Relaxed surfaces of ScCoSi (Pnma)

Miller indices refer to the conventional cell with roughly a = 6.4 Å, b = 4.0 Å, c = 6.9 Å. A slab's termination, or an adsorbate's site, needn't be the most stable one. Unless it was free, the lattice is the bulk crystal's, which may come from another functional.

A (101) slab with C added as an adsorbate (1 C, 16 Co, 16 Sc and 16 Si atoms), relaxed in RPBE with the first 24 atoms held:
49
Lattice="8.0243 0 0 0 9.4743 0 0 0 22.6094" pbc="T T F"
Si 3.009 1.965 6.261
Si 7.021 1.965 6.261
Sc 1.003 4.042 6.332
Sc 5.015 4.042 6.332
Sc 3.009 8.607 6.281
Sc 7.021 8.607 6.281
Co 1.003 6.846 6.952
Co 5.015 6.846 6.952
Si 3.009 5.805 7.141
Si 7.021 5.805 7.141
Co 1.003 1.526 7.254
Co 5.015 1.526 7.254
Co 3.009 3.492 8.03
Co 7.021 3.492 8.03
Si 1.003 8.75 8.153
Si 5.015 8.75 8.153
Co 3.009 7.638 8.759
Co 7.021 7.638 8.759
Sc 3.009 0.953 9.136
Sc 7.021 0.953 9.136
Si 1.003 2.881 9.146
Si 5.015 2.881 9.146
Sc 1.003 5.737 9.185
Sc 5.015 5.737 9.185
Sc 2.949 3.739 10.972
Sc 7.081 3.739 10.972
Si 3.005 6.59 10.973
Si 7.025 6.59 10.973
Sc 1.003 8.507 10.956
Sc 5.015 8.513 10.964
Co 1.003 1.77 11.318
Co 5.015 1.821 11.344
Si 3.011 0.714 11.948
Si 7.019 0.714 11.948
Co 1.003 5.941 12.028
Co 5.015 5.981 12.03
Si 5.015 3.635 12.923
Co 2.999 7.972 12.858
Co 7.031 7.972 12.858
Co 2.991 2.613 13.148
Co 7.039 2.613 13.148
Si 1.003 3.719 13.374
Sc 1.003 0.748 13.785
Sc 5.015 0.873 13.809
Si 5.015 7.546 13.782
Sc 3.119 5.414 13.872
Sc 6.911 5.414 13.872
Si 1.003 7.34 13.889
C 1.003 5.467 14.195

A (101) slab with C added as an adsorbate (1 C, 16 Co, 16 Sc and 16 Si atoms), relaxed in RPBE with the first 24 atoms held:
49
Lattice="8.0243 0 0 0 9.4743 0 0 0 22.6094" pbc="T T F"
Si 3.009 1.965 6.261
Si 7.021 1.965 6.261
Sc 1.003 4.042 6.332
Sc 5.015 4.042 6.332
Sc 3.009 8.607 6.281
Sc 7.021 8.607 6.281
Co 1.003 6.846 6.952
Co 5.015 6.846 6.952
Si 3.009 5.805 7.141
Si 7.021 5.805 7.141
Co 1.003 1.526 7.254
Co 5.015 1.526 7.254
Co 3.009 3.492 8.03
Co 7.021 3.492 8.03
Si 1.003 8.75 8.153
Si 5.015 8.75 8.153
Co 3.009 7.638 8.759
Co 7.021 7.638 8.759
Sc 3.009 0.953 9.136
Sc 7.021 0.953 9.136
Si 1.003 2.881 9.146
Si 5.015 2.881 9.146
Sc 1.003 5.737 9.185
Sc 5.015 5.737 9.185
Sc 3.118 3.734 10.899
Sc 6.913 3.734 10.899
Si 3.024 6.612 10.946
Si 7.006 6.612 10.946
Sc 1.003 8.538 10.947
Sc 5.015 8.525 10.99
Co 5.015 1.835 11.419
Co 1.003 1.883 11.384
Si 2.989 0.719 11.987
Si 7.042 0.719 11.987
Co 1.003 6.071 11.995
Co 5.015 5.932 12.056
Si 1.003 3.948 12.555
Co 2.989 7.924 12.876
Co 7.041 7.924 12.876
Si 5.015 3.59 13.045
Co 2.805 2.609 13.269
Co 7.226 2.609 13.269
Sc 5.015 0.838 13.841
Sc 3.069 5.415 13.808
Sc 6.961 5.415 13.808
Si 5.015 7.481 13.839
Sc 1.003 0.407 13.918
C 1.003 2.575 13.873
Si 1.003 7.25 13.941

A (101) slab with C added as an adsorbate (1 C, 16 Co, 16 Sc and 16 Si atoms), relaxed in RPBE with the first 24 atoms held:
49
Lattice="8.0243 0 0 0 9.4743 0 0 0 22.6094" pbc="T T F"
Si 3.009 1.965 6.261
Si 7.021 1.965 6.261
Sc 1.003 4.042 6.332
Sc 5.015 4.042 6.332
Sc 3.009 8.607 6.281
Sc 7.021 8.607 6.281
Co 1.003 6.846 6.952
Co 5.015 6.846 6.952
Si 3.009 5.805 7.141
Si 7.021 5.805 7.141
Co 1.003 1.526 7.254
Co 5.015 1.526 7.254
Co 3.009 3.492 8.03
Co 7.021 3.492 8.03
Si 1.003 8.75 8.153
Si 5.015 8.75 8.153
Co 3.009 7.638 8.759
Co 7.021 7.638 8.759
Sc 3.009 0.953 9.136
Sc 7.021 0.953 9.136
Si 1.003 2.881 9.146
Si 5.015 2.881 9.146
Sc 1.003 5.737 9.185
Sc 5.015 5.737 9.185
Sc 3.009 3.731 10.924
Si 3.009 6.57 10.947
Sc 7.021 3.71 10.953
Sc 0.979 8.476 10.986
Sc 5.04 8.476 10.986
Si 7.021 6.562 11.062
Co 1.021 1.833 11.346
Co 4.997 1.834 11.346
Si 7.021 0.78 11.83
Si 3.009 0.676 11.867
Co 1.042 5.803 12.039
Co 4.976 5.803 12.039
Co 3.009 7.938 12.862
Si 0.983 3.583 12.988
Si 5.035 3.583 12.988
Co 3.009 2.566 13.153
Co 7.021 2.452 13.336
Co 7.021 8.417 13.313
Sc 7.021 5.416 13.713
Si 0.99 7.418 13.742
Si 5.028 7.418 13.742
Sc 3.009 5.365 13.781
C 7.021 0.671 13.872
Sc 1.224 0.769 13.897
Sc 4.794 0.769 13.897

A (101) slab (16 Co, 16 Sc and 16 Si atoms), relaxed in RPBE with the first 24 atoms held:
48
Lattice="8.0243 0 0 0 9.4743 0 0 0 22.6094" pbc="T T F"
Si 3.009 1.965 6.261
Si 7.021 1.965 6.261
Sc 1.003 4.042 6.332
Sc 5.015 4.042 6.332
Sc 3.009 8.607 6.281
Sc 7.021 8.607 6.281
Co 1.003 6.846 6.952
Co 5.015 6.846 6.952
Si 3.009 5.805 7.141
Si 7.021 5.805 7.141
Co 1.003 1.526 7.254
Co 5.015 1.526 7.254
Co 3.009 3.492 8.03
Co 7.021 3.492 8.03
Si 1.003 8.75 8.153
Si 5.015 8.75 8.153
Co 3.009 7.638 8.759
Co 7.021 7.638 8.759
Sc 3.009 0.953 9.136
Sc 7.021 0.953 9.136
Si 1.003 2.881 9.146
Si 5.015 2.881 9.146
Sc 1.003 5.737 9.185
Sc 5.015 5.737 9.185
Sc 3.009 3.735 10.924
Sc 7.021 3.735 10.924
Si 3.009 6.594 10.963
Si 7.021 6.594 10.963
Sc 1.003 8.524 10.973
Sc 5.015 8.524 10.973
Co 1.003 1.836 11.351
Co 5.015 1.836 11.351
Si 3.009 0.725 11.957
Si 7.021 0.725 11.957
Co 1.003 5.985 12.079
Co 5.015 5.985 12.079
Co 3.009 7.949 12.854
Co 7.021 7.949 12.854
Si 1.003 3.673 12.967
Si 5.015 3.672 12.968
Co 3.009 2.63 13.159
Co 7.021 2.63 13.159
Sc 1.003 0.872 13.827
Sc 5.015 0.872 13.827
Sc 3.009 5.43 13.779
Sc 7.021 5.43 13.779
Si 1.003 7.511 13.85
Si 5.015 7.51 13.85
